Relaxed point defects in LiI2Sr2N (P-3m1)

Each is one defect in a periodic cell, named by the atoms that it adds and removes. Nearby atoms may have rearranged, and its site needn't be the most stable one. Unless it was free, the lattice is the bulk crystal's, which may come from another functional.

Te in place of one I atom (I17Li9N9Sr18Te, charge -1), relaxed in r2SCAN+rVV10:
54
Lattice="-12.1222 0 0 -6.0611 -10.4981 0 -6.0611 3.4994 11.1537" pbc="T T T"
Li -18.188 -10.294 0.175
Li -16.343 -7.104 0.183
Li -7.907 -7.104 0.178
I -14.109 -8.168 1.718
I -10.14 -8.165 1.719
I -12.125 -4.668 1.725
I -8.103 -4.642 1.719
I -4.025 -4.639 1.718
I -10.09 -1.198 1.718
I -6.062 -1.17 1.71
I -2.039 -1.2 1.717
Te -6.062 -8.17 1.836
Sr -18.187 -5.872 4.221
Sr -14.108 1.191 4.222
Sr -10.136 1.19 4.223
Sr -14.149 -5.832 4.262
Sr -10.101 -5.829 4.261
Sr -16.175 -2.323 4.267
Sr -12.126 -2.324 4.261
Sr -8.074 -2.325 4.266
Sr -6.064 1.157 4.266
N -16.153 -6.991 5.595
N -12.123 -6.998 5.557
N -8.097 -6.991 5.593
N -14.142 -3.501 5.558
N -10.105 -3.499 5.559
N -6.06 -3.487 5.574
N -12.123 -0.016 5.595
N -8.071 -0.007 5.575
N -4.054 -0.007 5.574
Sr -18.182 -8.172 6.867
Sr -14.146 -8.173 6.868
Sr -10.096 -8.174 6.868
Sr -16.169 -4.67 6.87
Sr -12.123 -4.67 6.868
Sr -8.075 -4.671 6.867
Sr -14.145 -1.164 6.869
Sr -10.098 -1.165 6.87
Sr -6.06 -1.172 6.892
I -22.223 -5.835 9.391
I -18.185 -5.835 9.41
I -14.15 -5.832 9.393
I -20.219 -2.343 9.422
I -16.148 -2.337 9.421
I -12.121 -2.328 9.391
I -18.182 1.186 9.418
I -14.141 1.171 9.413
I -10.105 1.17 9.409
Li -16.139 -6.982 11.15
Li -18.185 -3.491 11.131
Li -16.171 -0.003 11.136
Li -12.125 -0.034 11.148
Li -8.076 -0.003 11.133
Li -20.235 -6.982 11.152

Te in place of one I atom (I17Li9N9Sr18Te, charge +1, atomic moments summing to 0.8 μB), loosely relaxed in r2SCAN+rVV10:
54
Lattice="-12.1222 0 0 -6.0611 -10.4981 0 -6.0611 3.4994 11.1537" pbc="T T T"
Li -10.036 -10.411 0.003
Li -18.139 -10.199 0.22
Li -7.789 -7.068 0.224
Li -4.202 -7.024 0.173
I -13.989 -8.026 1.623
I -10.056 -8.082 1.726
I -8.082 -4.563 1.698
I -3.987 -4.585 1.744
I -12.052 -4.538 1.732
I -10.041 -1.166 1.694
I -6.028 -1.096 1.688
I -1.984 -1.121 1.744
Te -18.08 -8.101 1.935
Sr -9.755 1.138 3.947
Sr -18.369 -5.704 4.131
Sr -13.899 -5.608 4.166
Sr -16.147 -2.267 4.213
Sr -8.042 -2.271 4.249
Sr -5.954 1.22 4.206
Sr -14.133 1.255 4.201
Sr -10.09 -5.729 4.275
Sr -12.067 -2.178 4.317
N -11.515 0.334 5.287
N -20.161 -6.943 5.589
N -12.123 -6.905 5.564
N -18.149 -3.475 5.571
N -14.2 -3.521 5.59
N -10.081 -3.393 5.572
N -7.954 0.097 5.552
N -4.078 0.061 5.578
N -12.591 -0.138 5.916
Sr -18.369 -8.234 6.934
Sr -10.062 -8.11 6.882
Sr -12.104 -4.557 6.939
Sr -8.063 -4.6 6.921
Sr -9.992 -1.092 6.887
Sr -6.045 -1.101 6.883
Sr -13.878 -8.211 6.951
Sr -16.169 -4.416 6.959
Sr -14.382 -1.189 7.021
I -18.14 -5.819 9.34
I -10.073 1.257 9.326
I -22.202 -5.767 9.401
I -14.122 -5.778 9.377
I -20.186 -2.261 9.401
I -12.106 -2.236 9.396
I -18.124 1.228 9.448
I -14.144 1.215 9.44
I -16.174 -2.306 9.517
Li -20.202 -6.91 11.124
Li -18.142 -3.433 11.108
Li -12.058 0.042 11.137
Li -16.126 0.064 11.126
Li -8.069 0.064 11.137

Te in place of one I atom (I17Li9N9Sr18Te, charge +3, atomic moments summing to 1.1 μB), loosely relaxed in r2SCAN+rVV10:
54
Lattice="-12.1222 0 0 -6.0611 -10.4981 0 -6.0611 3.4994 11.1537" pbc="T T T"
Li -10.03 -10.423 0.023
Li -18.129 -10.185 0.242
Li -4.184 -7.011 0.159
Li -7.748 -7.071 0.257
I -13.97 -8.015 1.611
I -10.047 -8.071 1.704
I -8.114 -4.566 1.668
I -3.994 -4.576 1.745
I -12.049 -4.545 1.705
I -10.059 -1.211 1.671
I -6.043 -1.094 1.686
I -1.975 -1.108 1.743
Te -18.016 -8.085 2.02
Sr -9.663 1.024 3.846
Sr -13.871 -5.604 4.105
Sr -6.339 -5.638 4.076
Sr -16.15 -2.271 4.181
Sr -8.036 -2.295 4.232
Sr -5.94 1.219 4.187
Sr -14.183 1.287 4.163
Sr -10.106 -5.739 4.262
Sr -12.085 -2.315 4.252
N -11.513 0.4 5.313
N -12.168 -6.921 5.547
N -10.104 -3.385 5.55
N -7.975 0.082 5.543
N -20.168 -6.936 5.621
N -18.133 -3.5 5.582
N -14.164 -3.49 5.569
N -4.031 0.067 5.59
N -12.513 -0.096 5.92
Sr -10.096 -8.113 6.908
Sr -9.962 -1.138 6.93
Sr -6.031 -1.109 6.892
Sr -13.808 -8.279 7.013
Sr -12.122 -4.586 6.966
Sr -8.084 -4.584 6.952
Sr -16.167 -4.329 7.011
Sr -14.391 -1.206 7.034
Sr -18.498 -8.123 7.056
I -18.135 -5.785 9.342
I -10.098 1.275 9.268
I -22.206 -5.772 9.421
I -14.134 -5.799 9.362
I -20.177 -2.255 9.41
I -12.107 -2.248 9.398
I -14.162 1.191 9.44
I -16.161 -2.279 9.521
I -18.117 1.213 9.479
Li -20.199 -6.916 11.121
Li -18.129 -3.41 11.099
Li -16.145 0.044 11.116
Li -12.056 0.034 11.143
Li -8.096 0.085 11.127

Te in place of one I atom (I17Li9N9Sr18Te, atomic moments summing to 0.2 μB), relaxed in r2SCAN+rVV10:
54
Lattice="-12.1222 0 0 -6.0611 -10.4981 0 -6.0611 3.4994 11.1537" pbc="T T T"
Li -10.037 -10.394 0.008
Li -4.172 -7.005 0.136
Li -18.146 -10.171 0.219
Li -7.812 -7.041 0.198
I -13.984 -8.037 1.622
I -10.03 -8.098 1.743
I -12.048 -4.54 1.73
I -8.085 -4.539 1.713
I -10.053 -1.15 1.684
I -6.027 -1.101 1.688
I -1.983 -1.121 1.734
I -3.979 -4.566 1.757
Te -18.077 -8.045 1.862
Sr -9.823 1.17 3.951
Sr -18.362 -5.714 4.152
Sr -13.902 -5.614 4.173
Sr -16.146 -2.243 4.247
Sr -13.934 1.189 4.232
Sr -5.94 1.203 4.197
Sr -10.074 -5.749 4.277
Sr -8.07 -2.236 4.284
Sr -12.078 -2.135 4.327
N -11.565 0.379 5.214
N -12.113 -6.903 5.548
N -7.92 0.118 5.526
N -20.142 -6.938 5.597
N -18.158 -3.486 5.578
N -14.21 -3.542 5.592
N -10.092 -3.409 5.562
N -4.126 0.028 5.61
N -12.563 -0.194 5.987
Sr -10.032 -8.152 6.845
Sr -18.342 -8.294 6.933
Sr -13.883 -8.227 6.916
Sr -12.097 -4.555 6.918
Sr -8.073 -4.591 6.915
Sr -6.064 -1.102 6.89
Sr -10.155 -1.014 6.856
Sr -16.172 -4.418 6.954
Sr -14.339 -1.199 7.041
I -18.144 -5.824 9.342
I -22.204 -5.788 9.385
I -14.124 -5.785 9.36
I -20.213 -2.256 9.393
I -12.103 -2.255 9.429
I -18.128 1.232 9.444
I -10.064 1.259 9.358
I -16.185 -2.31 9.538
I -14.139 1.207 9.458
Li -20.204 -6.914 11.13
Li -18.142 -3.447 11.121
Li -12.053 0.028 11.144
Li -16.131 0.075 11.134
Li -8.06 0.052 11.132

Te in place of one I atom (I17Li9N9Sr18Te, charge +2, atomic moments summing to 0.9 μB), loosely relaxed in r2SCAN+rVV10:
54
Lattice="-12.1222 0 0 -6.0611 -10.4981 0 -6.0611 3.4994 11.1537" pbc="T T T"
Li -10.03 -10.422 0.012
Li -18.143 -10.194 0.213
Li -7.773 -7.073 0.232
Li -4.207 -7.024 0.166
I -13.982 -8.014 1.618
I -10.061 -8.078 1.717
I -8.098 -4.564 1.684
I -3.986 -4.584 1.743
I -12.054 -4.549 1.724
I -10.053 -1.178 1.702
I -6.041 -1.095 1.684
I -1.976 -1.121 1.75
Te -18.069 -8.108 1.964
Sr -9.708 1.151 3.918
Sr -18.362 -5.698 4.119
Sr -13.918 -5.637 4.174
Sr -16.158 -2.262 4.191
Sr -8.03 -2.279 4.227
Sr -5.947 1.222 4.207
Sr -14.175 1.29 4.17
Sr -10.09 -5.743 4.269
Sr -12.097 -2.314 4.262
N -11.536 0.364 5.304
N -7.988 0.085 5.537
N -20.155 -6.951 5.616
N -12.127 -6.919 5.555
N -18.14 -3.476 5.572
N -14.152 -3.472 5.574
N -10.1 -3.377 5.554
N -4.034 0.062 5.586
N -12.536 -0.113 5.921
Sr -10.083 -8.109 6.907
Sr -8.067 -4.585 6.922
Sr -9.953 -1.128 6.918
Sr -6.048 -1.108 6.883
Sr -13.883 -8.219 6.961
Sr -18.398 -8.09 7.005
Sr -12.096 -4.585 6.958
Sr -16.166 -4.42 6.95
Sr -14.391 -1.222 7.026
I -10.092 1.258 9.311
I -22.191 -5.778 9.407
I -18.141 -5.784 9.359
I -14.132 -5.787 9.376
I -20.179 -2.257 9.406
I -12.106 -2.239 9.388
I -14.145 1.202 9.427
I -16.173 -2.301 9.511
I -18.12 1.222 9.457
Li -20.203 -6.918 11.128
Li -18.133 -3.415 11.111
Li -12.059 0.032 11.147
Li -16.136 0.058 11.127
Li -8.082 0.079 11.129
